Relaxed structures: Fd-3m NdMg2(100) on Fm-3m TiN(100)

1 cell of NdMg2(100) on 4 of TiN(100), with [01-1] along [011]; the film is strained by −2.2% and −2.2% in the plane and +1.5% along its normal. The learned potential PET-MAD placed the film on the substrate, for up to three pairs of terminations. DFT then relaxed up to 6 Å on each side of the interface, with the rest of the substrate held and the rest of the film rigid, and the same atoms of each slab alone.

The interface (12 Mg, 24 N, 6 Nd and 24 Ti atoms), relaxed in r2SCAN+rVV10:
66
Lattice="5.9858 0 0 0 5.9858 0 0 0 38.4" pbc="T T F"
N 0.001 0 7.061
N 2.994 0 7.061
N 0.001 2.993 7.061
N 2.994 2.993 7.061
Ti 1.496 1.494 7.244
Ti 4.489 1.494 7.244
Ti 1.496 4.487 7.244
Ti 4.489 4.487 7.244
N 1.496 1.495 9.225
N 4.489 1.495 9.225
Ti 2.991 2.991 9.245
Ti 5.984 2.991 9.245
N 1.496 4.488 9.225
N 4.489 4.488 9.225
Ti 2.991 5.984 9.245
Ti 5.984 5.984 9.245
Ti 1.494 1.496 11.325
Ti 4.487 1.496 11.325
Ti 1.494 4.489 11.325
Ti 4.487 4.489 11.325
N -0.001 2.992 11.354
N 2.992 2.992 11.354
N -0.001 5.984 11.354
N 2.992 5.984 11.354
N 1.497 1.496 13.435
N 4.486 1.496 13.435
N 1.498 4.489 13.433
N 4.486 4.489 13.433
Ti 2.992 0 13.472
Ti 5.984 0 13.469
Ti 2.992 2.991 13.473
Ti 5.984 2.99 13.47
N 2.992 0.002 15.587
N 5.984 0.001 15.551
Ti 1.49 1.496 15.553
Ti 4.493 1.497 15.553
N 2.991 2.991 15.588
N 5.985 2.992 15.551
Ti 1.506 4.489 15.557
Ti 4.477 4.489 15.557
Ti 5.984 2.998 17.545
Ti 5.984 5.981 17.545
Ti 2.992 0.055 17.621
Ti 2.992 2.938 17.622
N 1.497 4.489 17.667
N 4.487 4.489 17.668
N 1.47 1.496 17.765
N 4.513 1.496 17.764
Mg 1.446 4.49 19.781
Mg 4.541 4.49 19.781
Nd 0.004 1.497 20.364
Mg 2.995 0.009 21.782
Mg 2.995 2.989 21.783
Nd 0.003 4.492 22.871
Mg 1.491 1.499 23.921
Mg 4.502 1.499 23.921
Nd 2.996 4.492 25.057
Mg 0.002 0.004 26.154
Mg 0.001 2.996 26.152
Nd 2.995 1.498 27.221
Mg 1.495 4.492 28.355
Mg 4.491 4.492 28.362
Nd 0 1.501 29.506
Mg 2.988 0.023 30.599
Mg 2.989 2.976 30.598
Nd 5.984 4.49 31.388

The strained slab of Fd-3m NdMg2(100) alone (12 Mg and 6 Nd atoms), relaxed in r2SCAN+rVV10:
18
Lattice="5.9858 0 0 0 5.9858 0 0 0 25.6" pbc="T T F"
Mg 1.471 4.5 6.938
Mg 4.499 4.5 6.938
Nd 5.979 1.507 8.058
Mg 2.986 0.022 9.063
Mg 2.986 2.991 9.062
Nd 5.979 4.499 10.059
Mg 1.483 1.507 11.241
Mg 4.49 1.506 11.241
Nd 2.988 4.499 12.362
Mg 5.98 0.011 13.46
Mg 5.98 3.003 13.457
Nd 2.988 1.505 14.526
Mg 1.488 4.499 15.661
Mg 4.483 4.499 15.668
Nd 5.979 1.508 16.811
Mg 2.981 0.03 17.904
Mg 2.982 2.983 17.903
Nd 5.976 4.497 18.694

The interface (12 Mg, 24 N, 6 Nd and 24 Ti atoms), relaxed in r2SCAN+rVV10:
66
Lattice="5.9858 0 0 0 5.9858 0 0 0 38.4" pbc="T T F"
N 0.001 0 7.111
N 2.994 0 7.111
N 0.001 2.993 7.111
N 2.994 2.993 7.111
Ti 1.496 1.494 7.294
Ti 4.489 1.494 7.294
Ti 1.496 4.487 7.294
Ti 4.489 4.487 7.294
N 1.496 1.495 9.275
N 4.489 1.495 9.275
Ti 2.991 2.991 9.295
Ti 5.984 2.991 9.295
N 1.496 4.488 9.275
N 4.489 4.488 9.275
Ti 2.991 5.984 9.295
Ti 5.984 5.984 9.295
Ti 1.494 1.496 11.375
Ti 4.487 1.496 11.375
N -0.001 2.992 11.404
N 2.992 2.992 11.404
Ti 1.494 4.489 11.375
Ti 4.487 4.489 11.375
N -0.001 5.984 11.404
N 2.992 5.984 11.404
Ti 0.005 0.002 13.524
Ti 2.985 0.002 13.519
N 1.493 1.495 13.484
N 4.489 1.496 13.487
Ti 0.006 2.989 13.523
Ti 2.984 2.99 13.519
N 1.493 4.489 13.485
N 4.491 4.488 13.485
N 5.982 0.003 15.644
Ti 1.494 1.496 15.607
Ti 4.49 1.496 15.626
N 2.994 2.993 15.594
N 5.982 2.989 15.644
Ti 1.472 4.489 15.599
Ti 4.505 4.489 15.607
N 2.994 5.985 15.594
Ti 2.967 3.053 17.587
Ti 2.967 5.925 17.587
Ti 0.007 0.025 17.704
N 4.465 1.496 17.734
Ti 0.007 2.966 17.703
N 4.499 4.489 17.739
N 1.523 1.496 17.796
N 1.484 4.489 17.786
Nd 3.459 1.496 20.024
Mg 1.617 4.489 20.102
Mg 4.637 4.489 20.075
Nd 0.165 1.496 21.503
Mg 3.114 3.048 22.706
Mg 3.114 5.929 22.705
Nd 0.127 4.488 23.579
Mg 1.625 1.495 24.809
Mg 4.618 1.495 24.805
Nd 3.122 4.49 25.908
Mg 0.129 0.002 27.026
Mg 0.126 2.988 27.028
Nd 3.117 1.496 28.193
Mg 1.616 4.486 29.216
Mg 4.626 4.488 29.22
Nd 0.133 1.493 30.316
Mg 3.123 2.995 31.351
Mg 3.121 5.984 31.351

The strained slab of Fd-3m NdMg2(100) alone (12 Mg and 6 Nd atoms), relaxed in r2SCAN+rVV10:
18
Lattice="5.9858 0 0 0 5.9858 0 0 0 25.6" pbc="T T F"
Nd 3.102 1.495 6.945
Mg 1.589 4.488 7.692
Mg 4.659 4.487 7.687
Nd 0.134 1.495 8.873
Mg 3.123 0.004 9.921
Mg 3.123 2.984 9.921
Nd 0.139 4.486 11.051
Mg 1.62 1.494 12.14
Mg 4.613 1.494 12.136
Nd 3.116 4.489 13.239
Mg 0.124 0.001 14.357
Mg 0.121 2.987 14.359
Nd 3.111 1.494 15.524
Mg 1.61 4.485 16.547
Mg 4.621 4.487 16.551
Nd 0.127 1.492 17.647
Mg 3.117 2.994 18.682
Mg 3.115 5.983 18.682

The interface (12 Mg, 24 N, 6 Nd and 24 Ti atoms), relaxed in r2SCAN+rVV10:
66
Lattice="5.9858 0 0 0 5.9858 0 0 0 38.4" pbc="T T F"
N 0.001 0 6.588
N 2.994 0 6.588
N 0.001 2.993 6.588
N 2.994 2.993 6.588
Ti 1.496 1.494 6.771
Ti 4.489 1.494 6.771
Ti 1.496 4.487 6.771
Ti 4.489 4.487 6.771
N 1.496 1.495 8.752
N 4.489 1.495 8.752
Ti 2.991 2.991 8.772
Ti 5.984 2.991 8.772
N 1.496 4.488 8.752
N 4.489 4.488 8.752
Ti 2.991 5.984 8.772
Ti 5.984 5.984 8.772
Ti 1.494 1.496 10.852
Ti 4.487 1.496 10.852
N -0.001 2.992 10.881
N 2.992 2.992 10.881
Ti 1.494 4.489 10.852
Ti 4.487 4.489 10.852
N -0.001 5.984 10.881
N 2.992 5.984 10.881
N 1.494 1.497 12.96
N 4.487 1.495 12.969
Ti 2.993 2.997 13
Ti 5.981 2.996 13
N 1.494 4.488 12.95
N 4.487 4.487 12.953
Ti 2.993 5.98 12.999
Ti 5.983 5.98 12.999
N 2.993 0.003 15.093
N 5.982 0.003 15.093
Ti 1.494 1.508 15.092
Ti 4.487 1.494 15.111
N 2.995 2.987 15.116
N 5.979 2.987 15.116
Ti 1.494 4.473 15.051
Ti 4.487 4.486 15.057
Ti 3.017 3.03 17.142
Ti 5.957 3.029 17.142
Ti 0.02 5.944 17.087
Ti 2.969 5.944 17.087
N 1.494 1.501 17.171
N 1.494 4.485 17.182
N 4.487 4.508 17.244
N 4.487 1.475 17.284
Mg 1.494 1.525 19.235
Nd 4.487 0.818 19.832
Mg 0.025 3.753 20.791
Mg 2.959 3.754 20.789
Nd 1.49 0.734 22.246
Mg 4.483 2.226 23.099
Mg 4.483 5.193 23.083
Nd 1.491 3.701 24.179
Mg 2.987 0.711 25.342
Mg 5.98 0.711 25.338
Nd 4.481 3.709 26.404
Mg 1.492 5.193 27.549
Mg 1.488 2.202 27.552
Nd 4.479 0.739 28.688
Mg 2.99 3.691 29.777
Mg 5.969 3.695 29.777
Nd 1.5 0.66 30.73
Mg 4.49 1.916 31.762

The strained slab of Fd-3m NdMg2(100) alone (12 Mg and 6 Nd atoms), relaxed in r2SCAN+rVV10:
18
Lattice="5.9858 0 0 0 5.9858 0 0 0 25.92" pbc="T T F"
Mg 1.487 1.884 6.552
Nd 4.479 0.722 7.662
Mg 2.976 3.74 8.499
Mg 5.983 3.74 8.499
Nd 1.488 0.769 9.61
Mg 4.48 5.235 10.748
Mg 4.479 2.236 10.753
Nd 1.488 3.743 11.872
Mg 2.985 0.742 12.964
Mg 5.978 0.742 12.96
Nd 4.48 3.74 14.026
Mg 1.487 2.233 15.173
Mg 1.49 5.224 15.17
Nd 4.478 0.77 16.31
Mg 2.989 3.723 17.398
Mg 5.968 3.726 17.398
Nd 1.499 0.691 18.351
Mg 4.488 1.947 19.384
